Relaxed structures: amorphous Al0.5B0.5O0.6N0.6 on GaN

The learned potential PET-MAD made the insulator by melting and quenching. DFT then relaxed each cell, the stacks only partly.

A periodic stack with two interfaces, and hydrogen caps where the channel is cut (Al34B34Ga120H18N164O45), relaxed in r2SCAN:
415
Lattice="9.5674 5.5237 0 -9.5674 5.5237 0 0 0 46.9896" pbc="T T T"
Ga -0.021 0.079 0.012
Ga -3.161 5.519 0.037
Ga 1.569 8.366 0.004
Ga 1.521 2.861 0.085
Ga 0.025 5.559 0.056
Ga -4.822 8.195 0.078
Ga -1.583 8.325 0.1
N -1.564 4.565 0.627
N 4.735 4.562 0.592
N 7.952 4.634 0.62
N -7.977 4.653 0.622
N 6.347 7.261 0.573
N 3.185 7.412 0.552
N 0 1.872 0.735
N 3.082 1.865 0.658
N -4.763 4.614 0.659
N 1.626 4.704 0.705
N -3.151 7.375 0.701
N 0.006 7.412 0.661
Ga 6.372 7.342 2.544
Ga -0.001 1.846 2.631
Ga 3.168 1.836 2.595
Ga -7.972 4.615 2.567
Ga -4.787 4.606 2.586
Ga -1.591 4.592 2.581
Ga 1.605 4.618 2.619
Ga 4.779 4.604 2.561
Ga 7.964 4.618 2.576
Ga -3.184 7.363 2.626
Ga 0.003 7.373 2.611
Ga 3.19 7.372 2.557
N 0 0 3.237
N -4.784 2.762 3.237
N -1.595 2.762 3.237
N 1.595 2.762 3.237
N 4.784 2.762 3.237
N -6.378 5.524 3.237
N -3.189 5.524 3.237
N 0 5.524 3.237
N 3.189 5.524 3.237
N 6.378 5.524 3.237
N -1.595 8.286 3.237
N 1.595 8.286 3.237
Ga 0 0 5.194
Ga -4.784 2.762 5.194
Ga -1.595 2.762 5.194
Ga 1.595 2.762 5.194
Ga 4.784 2.762 5.194
Ga -6.378 5.524 5.194
Ga -3.189 5.524 5.194
Ga 0 5.524 5.194
Ga 3.189 5.524 5.194
Ga 6.378 5.524 5.194
Ga -1.595 8.286 5.194
Ga 1.595 8.286 5.194
N -3.189 1.841 5.835
N 0 1.841 5.835
N 3.189 1.841 5.835
N -7.973 4.603 5.835
N -4.784 4.603 5.835
N -1.595 4.603 5.835
N 1.595 4.603 5.835
N 4.784 4.603 5.835
N 7.973 4.603 5.835
N -3.189 7.365 5.835
N 0 7.365 5.835
N 3.189 7.365 5.835
Ga -3.189 1.841 7.792
Ga 0 1.841 7.792
Ga 3.189 1.841 7.792
Ga -7.973 4.603 7.792
Ga -4.784 4.603 7.792
Ga -1.595 4.603 7.792
Ga 1.595 4.603 7.792
Ga 4.784 4.603 7.792
Ga 7.973 4.603 7.792
Ga -3.189 7.365 7.792
Ga 0 7.365 7.792
Ga 3.189 7.365 7.792
N 0 0 8.432
N -4.784 2.762 8.432
N -1.595 2.762 8.432
N 1.595 2.762 8.432
N 4.784 2.762 8.432
N -6.378 5.524 8.432
N -3.189 5.524 8.432
N 0 5.524 8.432
N 3.189 5.524 8.432
N 6.378 5.524 8.432
N -1.595 8.286 8.432
N 1.595 8.286 8.432
Ga 0 0 10.389
Ga -4.784 2.762 10.389
Ga -1.595 2.762 10.389
Ga 1.595 2.762 10.389
Ga 4.784 2.762 10.389
Ga -6.378 5.524 10.389
Ga -3.189 5.524 10.389
Ga 0 5.524 10.389
Ga 3.189 5.524 10.389
Ga 6.378 5.524 10.389
Ga -1.595 8.286 10.389
Ga 1.595 8.286 10.389
N -3.189 1.841 11.029
N 0 1.841 11.029
N 3.189 1.841 11.029
N -7.973 4.603 11.029
N -4.784 4.603 11.029
N -1.595 4.603 11.029
N 1.595 4.603 11.029
N 4.784 4.603 11.029
N 7.973 4.603 11.029
N -3.189 7.365 11.029
N 0 7.365 11.029
N 3.189 7.365 11.029
H -3.189 1.841 12.049
H 0 1.841 12.049
H 3.189 1.841 12.049
H -7.973 4.603 12.049
H -1.595 4.603 12.049
H 4.784 4.603 12.049
H -3.189 7.365 12.049
H 0 7.365 12.049
H 3.189 7.365 12.049
H -3.189 1.841 16.009
H 0 1.841 16.009
H 3.189 1.841 16.009
H -7.973 4.603 16.009
H -1.595 4.603 16.009
H 4.784 4.603 16.009
H -3.189 7.365 16.009
H 0 7.365 16.009
H 3.189 7.365 16.009
N -3.189 1.841 17.029
N 0 1.841 17.029
N 3.189 1.841 17.029
N -7.973 4.603 17.029
N -4.784 4.603 17.029
N -1.595 4.603 17.029
N 1.595 4.603 17.029
N 4.784 4.603 17.029
N 7.973 4.603 17.029
N -3.189 7.365 17.029
N 0 7.365 17.029
N 3.189 7.365 17.029
Ga 0 0 17.669
Ga -4.784 2.762 17.669
Ga -1.595 2.762 17.669
Ga 1.595 2.762 17.669
Ga 4.784 2.762 17.669
Ga -6.378 5.524 17.669
Ga -3.189 5.524 17.669
Ga 0 5.524 17.669
Ga 3.189 5.524 17.669
Ga 6.378 5.524 17.669
Ga -1.595 8.286 17.669
Ga 1.595 8.286 17.669
N 0 0 19.626
N -4.784 2.762 19.626
N -1.595 2.762 19.626
N 1.595 2.762 19.626
N 4.784 2.762 19.626
N -6.378 5.524 19.626
N -3.189 5.524 19.626
N 0 5.524 19.626
N 3.189 5.524 19.626
N 6.378 5.524 19.626
N -1.595 8.286 19.626
N 1.595 8.286 19.626
Ga -3.189 1.841 20.266
Ga 0 1.841 20.266
Ga 3.189 1.841 20.266
Ga -7.973 4.603 20.266
Ga -4.784 4.603 20.266
Ga -1.595 4.603 20.266
Ga 1.595 4.603 20.266
Ga 4.784 4.603 20.266
Ga 7.973 4.603 20.266
Ga -3.189 7.365 20.266
Ga 0 7.365 20.266
Ga 3.189 7.365 20.266
N -3.189 1.841 22.223
N 0 1.841 22.223
N 3.189 1.841 22.223
N -7.973 4.603 22.223
N -4.784 4.603 22.223
N -1.595 4.603 22.223
N 1.595 4.603 22.223
N 4.784 4.603 22.223
N 7.973 4.603 22.223
N -3.189 7.365 22.223
N 0 7.365 22.223
N 3.189 7.365 22.223
Ga 0 0 22.863
Ga -4.784 2.762 22.863
Ga -1.595 2.762 22.863
Ga 1.595 2.762 22.863
Ga 4.784 2.762 22.863
Ga -6.378 5.524 22.863
Ga -3.189 5.524 22.863
Ga 0 5.524 22.863
Ga 3.189 5.524 22.863
Ga 6.378 5.524 22.863
Ga -1.595 8.286 22.863
Ga 1.595 8.286 22.863
N 0 0 24.82
N -4.784 2.762 24.82
N -1.595 2.762 24.82
N 1.595 2.762 24.82
N 4.784 2.762 24.82
N -6.378 5.524 24.82
N -3.189 5.524 24.82
N 0 5.524 24.82
N 3.189 5.524 24.82
N 6.378 5.524 24.82
N -1.595 8.286 24.82
N 1.595 8.286 24.82
Ga -3.188 1.843 25.405
Ga -1.616 4.597 25.441
Ga 0.011 7.372 25.407
Ga 0.004 1.838 25.463
Ga -7.974 4.608 25.494
Ga -4.793 4.622 25.498
Ga 1.616 4.594 25.452
Ga 4.788 4.598 25.483
Ga 7.981 4.624 25.451
Ga -6.351 7.339 25.512
Ga -3.209 7.344 25.473
Ga 3.195 7.361 25.479
N -3.155 1.855 27.297
N 0.04 1.868 27.395
N -4.783 4.627 27.434
N -1.602 4.612 27.391
N 4.814 4.596 27.416
N -0.01 7.335 27.41
N -1.578 10.132 27.421
N 1.539 10.065 27.401
N 1.63 4.598 27.469
N -6.287 7.296 27.464
N -3.174 7.312 27.46
N 3.216 7.346 27.457
Ga -0.01 5.486 27.81
Ga -1.613 8.294 27.795
Ga -4.72 2.773 27.913
Ga 1.685 2.696 27.99
Ga -1.552 2.764 27.999
Ga 6.402 5.579 27.996
Ga 3.257 5.502 28.143
Ga 1.585 8.266 28.063
Ga 0.026 0.071 28.209
Ga -3.199 5.498 28.223
Ga -4.744 8.281 28.183
Ga -6.463 5.403 28.276
O -8.023 6.091 29.431
N -1.895 2.678 29.84
O 6.261 5.99 29.808
O 2 2.744 29.884
O -4.328 2.973 29.851
O 8.687 5.823 29.872
N 5.129 3.097 29.968
B -2.964 3.591 30.008
N -6.344 4.408 30.028
N 1.425 8.18 29.957
N -3.043 5.011 30.058
N 3.327 5.462 30.088
B -1.923 1.244 30.372
B 1.494 1.532 30.371
B -5.414 3.535 30.529
B 1.897 9.472 30.506
Al 5.105 4.872 30.572
Al 2.611 6.992 30.761
Al 2.405 4.006 31.09
N -0.713 6.358 31.373
B -4.621 8.256 31.358
O -1.273 9.121 31.406
O 0.931 1.404 31.605
Al -2.446 5.876 31.569
Al 0.155 7.976 31.635
O 3.774 8.195 31.642
O 1.118 9.814 31.581
N 0.669 4.157 31.692
Al 9.211 5.397 31.687
B 0.381 5.533 31.726
N -1.649 1.317 31.847
B -2.584 8.965 31.754
O 6.315 4.646 31.968
N -3.326 7.686 32.002
N 3.899 3.454 32.094
N 1.542 6.493 32.127
Al -0.31 2.677 32.199
B 3.516 8.622 33.054
Al 6.978 6.048 33.241
B 2.317 6.464 33.297
O -5.626 4.31 33.395
N -2.777 5.236 33.404
O 0.037 8.304 33.504
Al 4.042 4.287 33.726
N 8.576 5.017 33.8
Al -2.971 7.088 33.806
O -0.565 3.044 33.938
N 2.848 7.67 33.852
B -1.054 9.105 33.933
O 2.441 5.181 33.971
O 5.25 5.512 34.041
N -3.092 1.947 34.34
Al -4.396 5.036 34.356
O -2.08 8.411 34.489
Al -2.299 3.566 34.676
Al 1.257 8.003 34.763
B 5.476 6.681 34.928
B -5.737 7.398 34.908
O 3.751 3.214 35.041
N -4.413 6.844 34.964
B 1.494 5.1 35.074
B -0.061 2.863 35.28
O -6.769 6.53 35.258
Al 9.371 5.429 35.443
N 1.019 6.328 35.547
O 1.251 3.799 35.614
O 0.246 1.567 35.715
O 1.07 9.517 35.683
O -3.747 4.233 35.778
O -1.091 3.606 36.076
O 4.861 6.677 36.127
B -6.463 6.277 36.59
Al -4.3 7.814 36.684
N 5.852 4.003 37.032
B 7.112 4.45 37.028
N 8.354 4.942 37.016
O -6.169 4.979 36.976
Al 1.941 9.486 37.236
Al 1.987 3.247 37.271
Al 4.615 5.469 37.322
Al 1.603 6.252 37.268
Al -4.225 4.601 37.432
N -6.236 7.428 37.459
N 2.801 4.848 37.618
Al -0.831 4.152 37.736
O 2.303 7.848 37.743
N -4.079 6.523 38.065
B 9.195 5.322 38.198
O 0.13 5.688 38.173
O 0.929 10.445 38.237
O 0.484 3.009 38.337
N -2.467 4.387 38.486
O -4.941 3.464 38.738
B -5.347 7.123 38.678
N 4.35 6.038 39.038
B 3.304 5.056 39.074
O -0.821 0.632 39.154
Al -2.751 6.08 39.284
Al 3.498 7.625 39.288
Al 0.103 1.958 39.756
Al -3.541 3.594 39.767
Al 0.219 6.265 39.838
N -5.502 7.408 40.015
O 2.734 4.361 40.073
N -1.419 7.131 40.083
O 1.669 7.208 40.126
O -1.265 2.717 40.804
O -6.431 4.868 40.923
N -3.465 5.163 40.883
O -3.529 2.277 41.085
O 0.3 5.013 41.076
Al -5.082 6.063 41.146
Al 3.08 3.045 41.175
N 3.624 7.706 41.217
N 1.215 2.06 41.281
B -1.632 6.927 41.381
B 2.312 7.208 41.406
B -2.365 2.785 41.633
B -7.362 5.032 41.742
B 4.792 7.228 41.824
Al -0.069 3.331 42.116
B -2.57 5.085 42.057
B 0.943 5.425 42.29
B 0.79 1.138 42.353
N -1.835 6.291 42.544
N 1.612 6.676 42.538
N -8.332 5.293 42.622
N 4.001 3.638 42.733
N -2.251 3.785 42.66
O -5.422 6.724 42.68
O 5.078 6.44 42.834
O -0.221 1.719 43.142
B -4.927 7.969 43.124
N 0.84 4.386 43.215
Al 4.522 5.072 43.835
N -3.705 7.805 43.913
Al -1.421 6.51 44.409
Al 1.732 6.759 44.392
Al -2.799 3.613 44.474
Al 1.28 10.202 44.461
B -0.618 1.456 44.581
B 0.762 4.409 44.627
B -3.01 8.83 44.663
B -3.896 6.642 44.809
B -5.552 4.026 44.896
N -4.529 3.171 45.019
N 5.984 4.556 45.013
N -2.901 5.548 45.041
O 3.186 5.828 44.988
O 1.299 8.394 45.013
N 0.029 0.305 45.136
N -1.551 2.421 45.103
N -6.557 4.873 45.05
N 0.213 5.75 45.117
O -1.745 8.216 45.147
O 1.225 3.366 45.334
O -4.899 6.843 45.703
Ga 6.344 5.391 46.756
Ga -6.318 5.58 46.879
Ga 3.198 5.551 46.932
Ga -1.575 2.666 46.98
Ga -4.731 2.773 46.952

A periodic stack with two interfaces, and hydrogen caps where the channel is cut (Al34B34Ga120H18N164O45), relaxed in r2SCAN:
415
Lattice="9.5674 5.5237 0 -9.5674 5.5237 0 0 0 47.9539" pbc="T T T"
Ga -0.037 0.028 0.037
Ga -1.63 2.742 0.004
Ga 3.12 5.514 0.021
Ga -3.21 5.451 0.107
Ga -1.598 8.275 0.109
Ga 1.602 8.291 0.144
Ga -6.383 5.53 0.181
N 3.136 1.865 0.612
N 4.718 4.511 0.576
N -1.551 4.576 0.647
N 1.538 4.613 0.63
N 7.929 4.62 0.633
N 6.332 7.338 0.63
N -0.043 1.83 0.655
N -4.826 4.545 0.726
N -3.173 7.331 0.682
N 0 7.352 0.687
N 3.195 7.351 0.696
N 1.553 10.143 0.675
Ga -0.002 1.846 2.588
Ga 3.182 1.865 2.57
Ga -4.785 4.586 2.636
Ga -1.575 4.6 2.588
Ga 1.582 4.605 2.568
Ga 4.77 4.583 2.55
Ga 7.963 4.613 2.594
Ga -3.194 7.366 2.608
Ga -0.002 7.35 2.615
Ga 3.201 7.362 2.617
Ga 6.37 7.363 2.578
Ga 1.585 10.131 2.629
N 0 0 3.237
N -4.784 2.762 3.237
N -1.595 2.762 3.237
N 1.595 2.762 3.237
N 4.784 2.762 3.237
N -6.378 5.524 3.237
N -3.189 5.524 3.237
N 0 5.524 3.237
N 3.189 5.524 3.237
N 6.378 5.524 3.237
N -1.595 8.286 3.237
N 1.595 8.286 3.237
Ga 0 0 5.194
Ga -4.784 2.762 5.194
Ga -1.595 2.762 5.194
Ga 1.595 2.762 5.194
Ga 4.784 2.762 5.194
Ga -6.378 5.524 5.194
Ga -3.189 5.524 5.194
Ga 0 5.524 5.194
Ga 3.189 5.524 5.194
Ga 6.378 5.524 5.194
Ga -1.595 8.286 5.194
Ga 1.595 8.286 5.194
N -3.189 1.841 5.835
N 0 1.841 5.835
N 3.189 1.841 5.835
N -7.973 4.603 5.835
N -4.784 4.603 5.835
N -1.595 4.603 5.835
N 1.595 4.603 5.835
N 4.784 4.603 5.835
N 7.973 4.603 5.835
N -3.189 7.365 5.835
N 0 7.365 5.835
N 3.189 7.365 5.835
Ga -3.189 1.841 7.792
Ga 0 1.841 7.792
Ga 3.189 1.841 7.792
Ga -7.973 4.603 7.792
Ga -4.784 4.603 7.792
Ga -1.595 4.603 7.792
Ga 1.595 4.603 7.792
Ga 4.784 4.603 7.792
Ga 7.973 4.603 7.792
Ga -3.189 7.365 7.792
Ga 0 7.365 7.792
Ga 3.189 7.365 7.792
N 0 0 8.432
N -4.784 2.762 8.432
N -1.595 2.762 8.432
N 1.595 2.762 8.432
N 4.784 2.762 8.432
N -6.378 5.524 8.432
N -3.189 5.524 8.432
N 0 5.524 8.432
N 3.189 5.524 8.432
N 6.378 5.524 8.432
N -1.595 8.286 8.432
N 1.595 8.286 8.432
Ga 0 0 10.389
Ga -4.784 2.762 10.389
Ga -1.595 2.762 10.389
Ga 1.595 2.762 10.389
Ga 4.784 2.762 10.389
Ga -6.378 5.524 10.389
Ga -3.189 5.524 10.389
Ga 0 5.524 10.389
Ga 3.189 5.524 10.389
Ga 6.378 5.524 10.389
Ga -1.595 8.286 10.389
Ga 1.595 8.286 10.389
N -3.189 1.841 11.029
N 0 1.841 11.029
N 3.189 1.841 11.029
N -7.973 4.603 11.029
N -4.784 4.603 11.029
N -1.595 4.603 11.029
N 1.595 4.603 11.029
N 4.784 4.603 11.029
N 7.973 4.603 11.029
N -3.189 7.365 11.029
N 0 7.365 11.029
N 3.189 7.365 11.029
H -3.189 1.841 12.049
H 0 1.841 12.049
H 3.189 1.841 12.049
H -7.973 4.603 12.049
H -1.595 4.603 12.049
H 4.784 4.603 12.049
H -3.189 7.365 12.049
H 0 7.365 12.049
H 3.189 7.365 12.049
H -3.189 1.841 16.009
H 0 1.841 16.009
H 3.189 1.841 16.009
H -7.973 4.603 16.009
H -1.595 4.603 16.009
H 4.784 4.603 16.009
H -3.189 7.365 16.009
H 0 7.365 16.009
H 3.189 7.365 16.009
N -3.189 1.841 17.029
N 0 1.841 17.029
N 3.189 1.841 17.029
N -7.973 4.603 17.029
N -4.784 4.603 17.029
N -1.595 4.603 17.029
N 1.595 4.603 17.029
N 4.784 4.603 17.029
N 7.973 4.603 17.029
N -3.189 7.365 17.029
N 0 7.365 17.029
N 3.189 7.365 17.029
Ga 0 0 17.669
Ga -4.784 2.762 17.669
Ga -1.595 2.762 17.669
Ga 1.595 2.762 17.669
Ga 4.784 2.762 17.669
Ga -6.378 5.524 17.669
Ga -3.189 5.524 17.669
Ga 0 5.524 17.669
Ga 3.189 5.524 17.669
Ga 6.378 5.524 17.669
Ga -1.595 8.286 17.669
Ga 1.595 8.286 17.669
N 0 0 19.626
N -4.784 2.762 19.626
N -1.595 2.762 19.626
N 1.595 2.762 19.626
N 4.784 2.762 19.626
N -6.378 5.524 19.626
N -3.189 5.524 19.626
N 0 5.524 19.626
N 3.189 5.524 19.626
N 6.378 5.524 19.626
N -1.595 8.286 19.626
N 1.595 8.286 19.626
Ga -3.189 1.841 20.266
Ga 0 1.841 20.266
Ga 3.189 1.841 20.266
Ga -7.973 4.603 20.266
Ga -4.784 4.603 20.266
Ga -1.595 4.603 20.266
Ga 1.595 4.603 20.266
Ga 4.784 4.603 20.266
Ga 7.973 4.603 20.266
Ga -3.189 7.365 20.266
Ga 0 7.365 20.266
Ga 3.189 7.365 20.266
N -3.189 1.841 22.223
N 0 1.841 22.223
N 3.189 1.841 22.223
N -7.973 4.603 22.223
N -4.784 4.603 22.223
N -1.595 4.603 22.223
N 1.595 4.603 22.223
N 4.784 4.603 22.223
N 7.973 4.603 22.223
N -3.189 7.365 22.223
N 0 7.365 22.223
N 3.189 7.365 22.223
Ga 0 0 22.863
Ga -4.784 2.762 22.863
Ga -1.595 2.762 22.863
Ga 1.595 2.762 22.863
Ga 4.784 2.762 22.863
Ga -6.378 5.524 22.863
Ga -3.189 5.524 22.863
Ga 0 5.524 22.863
Ga 3.189 5.524 22.863
Ga 6.378 5.524 22.863
Ga -1.595 8.286 22.863
Ga 1.595 8.286 22.863
N 0 0 24.82
N -4.784 2.762 24.82
N -1.595 2.762 24.82
N 1.595 2.762 24.82
N 4.784 2.762 24.82
N -6.378 5.524 24.82
N -3.189 5.524 24.82
N 0 5.524 24.82
N 3.189 5.524 24.82
N 6.378 5.524 24.82
N -1.595 8.286 24.82
N 1.595 8.286 24.82
Ga -3.182 1.854 25.429
Ga 0.008 1.851 25.388
Ga -7.952 4.598 25.443
Ga -1.595 4.602 25.43
Ga 7.968 4.602 25.441
Ga -4.788 4.604 25.469
Ga 1.593 4.613 25.496
Ga 4.771 4.603 25.478
Ga -6.366 7.351 25.452
Ga -3.173 7.37 25.475
Ga -0.007 7.38 25.479
Ga 3.187 7.368 25.503
N 0.072 1.879 27.299
N -3.118 1.896 27.354
N -7.923 4.611 27.381
N -4.776 4.605 27.411
N -1.589 4.588 27.36
N 7.974 4.684 27.382
N -6.318 7.335 27.381
N -3.12 7.378 27.419
N -0.023 7.424 27.413
N 1.579 4.628 27.501
N 4.763 4.62 27.459
N 3.195 7.387 27.477
Ga 0.055 0.039 27.835
Ga -1.496 2.774 27.946
Ga 1.667 2.742 27.977
Ga -3.177 5.509 27.979
Ga -0.07 5.59 28.045
Ga 6.36 5.6 27.953
Ga -4.732 8.268 28.027
Ga -4.714 2.769 28.09
Ga -6.343 5.505 28.126
Ga 1.568 8.309 28.076
Ga 3.173 5.563 28.16
Ga -1.591 8.409 28.178
O 0.365 0.404 29.67
O 2.179 2.368 29.771
O -0.608 2.692 29.806
O 6.272 5.941 29.791
O -4.637 7.979 29.841
N -4.445 2.691 29.928
O -3.124 5.33 29.85
N -0.591 5.787 29.866
O 1.126 8.605 29.871
O 3.155 5.709 30.021
N -1.695 8.804 30.039
N -6.342 5.29 30.104
B -0.492 1.35 30.352
B -1.988 5.895 30.411
B 5.589 7.02 30.549
Al 1.439 10.209 30.584
Al -0.304 4.208 30.832
Al 7.409 4.94 30.846
Al -5.793 6.985 30.807
Al -0.338 7.584 30.843
Al -5.065 4.103 30.852
B 2.003 2.965 30.962
O 1.496 4.268 30.992
B 2.81 5.072 31.13
Al -3.25 8.01 31.119
N -1.183 0.886 31.434
N -1.979 6.706 31.582
O 6.261 4.102 31.908
O 5.489 6.776 31.861
O -4.493 6.971 32.018
N 2.635 2.386 32.073
O -1.131 4.118 32.287
N 3.496 4.752 32.335
O 0.585 7.544 32.302
O 0.827 10.251 32.252
O -5.579 4.007 32.478
Al 5.226 5.297 32.698
B 3.36 3.445 32.894
Al -0.28 0.534 32.972
Al -1.846 5.508 32.98
Al 0.894 8.793 33.392
B -6.25 4.474 33.557
Al 2.436 1.622 33.846
O -3.404 5.231 33.845
O 8.108 5.176 33.846
Al -4.329 6.818 33.771
O 0.776 1.459 33.937
O -5.984 5.803 34.002
N 3.847 2.893 34.155
O -2.761 7.772 34.205
O 2.345 9.294 34.193
N 5.743 5.299 34.519
N -0.91 6.175 34.511
B -1.488 7.494 34.512
B 7.163 4.999 34.764
B 5.631 6.774 34.828
O -0.464 8.505 34.757
N -2.888 2.198 34.908
N 4.275 7.199 35.03
Al -3.38 3.975 35.1
B -1.083 5.112 35.29
Al 4.584 4.007 35.493
B -1.682 2.532 35.628
N -1.598 4.018 35.775
B -0.638 9.463 35.826
B 3.382 6.49 35.913
B 3.982 8.299 35.923
N -4.861 3.936 36.132
N 7.586 4.547 36.1
O -0.784 1.783 36.233
N 3.492 5.18 36.406
N 0.408 10 36.514
N 2.775 7.675 36.635
N -4.002 8.61 36.754
B -5.215 4.999 37.044
Al -0.593 0.364 37.107
B 6.502 4.104 37.079
Al 1.939 9.413 37.161
O -4.262 5.917 37.353
O -6.497 5.131 37.465
B 3.24 5.168 37.83
B 2.216 7.252 37.945
Al -4.658 7.449 38.019
O 6.43 4.883 38.199
N 2.114 5.925 38.338
O 1.718 8.355 38.609
N -0.092 0.911 38.813
N 4.029 4.437 38.825
B 5.476 4.459 39.176
B 3.233 3.313 39.303
O 5.605 7.383 39.293
O 1.837 3.49 39.427
B -0.242 10.748 39.368
Al 0.939 5.163 39.524
N -5.686 7.587 39.538
N -0.512 9.492 39.631
O -0.481 3.975 39.697
Al 0.416 2.381 39.795
B -3.122 2.317 40.067
Al 0.836 8.277 40.187
N 5.971 3.843 40.36
N 0.269 6.554 40.422
B -1.501 4.095 40.696
N -2.205 2.828 40.94
Al -1.855 9.282 40.852
Al -4.742 8.068 41.048
B -0.913 6.49 41.218
O 0.681 1.931 41.409
N -1.699 5.283 41.431
O 1.723 9.032 41.427
N -1.409 7.749 41.819
O -4.123 6.83 42.136
O -0.878 10.005 42.303
O 3.983 3.435 42.489
B 0.42 1.589 42.664
Al -2.28 2.392 42.782
Al -2.959 5.48 42.794
B -0.91 8.654 42.757
Al 1.014 9.728 42.776
O 6.383 6.344 42.864
O -8.191 6.025 43.116
B 3.38 4.437 43.206
B 5.705 5.321 43.285
N -0.598 1.953 43.542
N -3.122 3.81 43.569
O 2.128 4.471 43.644
O 4.272 5.548 43.627
B -6.956 5.787 43.715
Al -4.345 7.754 43.701
N 6.142 4.003 43.888
N -0.084 8.488 43.938
O -6.986 4.385 43.953
N -5.951 6.661 44.177
N -2.774 6.725 44.331
Al -1.06 7.138 44.926
B 6.184 4.504 45.133
Al -0.275 1.886 45.33
Al -3.163 3.57 45.333
Al 1.472 4.55 45.267
Al 4.392 6.396 45.373
Al -6.373 3.729 45.487
B -5.654 6.497 45.531
Al 0.067 9.37 45.548
B -3.42 6.364 45.586
N 0.293 6.056 45.82
N 4.691 8.206 45.891
N 1.086 2.946 46.023
B 1.557 6.839 45.961
N -4.561 7.345 46.042
O -0.018 0.045 46.054
O -1.817 2.53 46.1
N 5.851 5.392 46.07
N 2.721 5.901 46.056
N 1.641 8.329 46.13
O -1.313 8.433 46.229
N -3.138 5.17 46.253
O -6.249 5.393 46.258
Ga 1.508 2.782 47.829
Ga -0.027 5.546 47.843
Ga -4.766 8.135 47.823
Ga 6.307 5.495 47.923
Ga 4.755 8.26 47.904
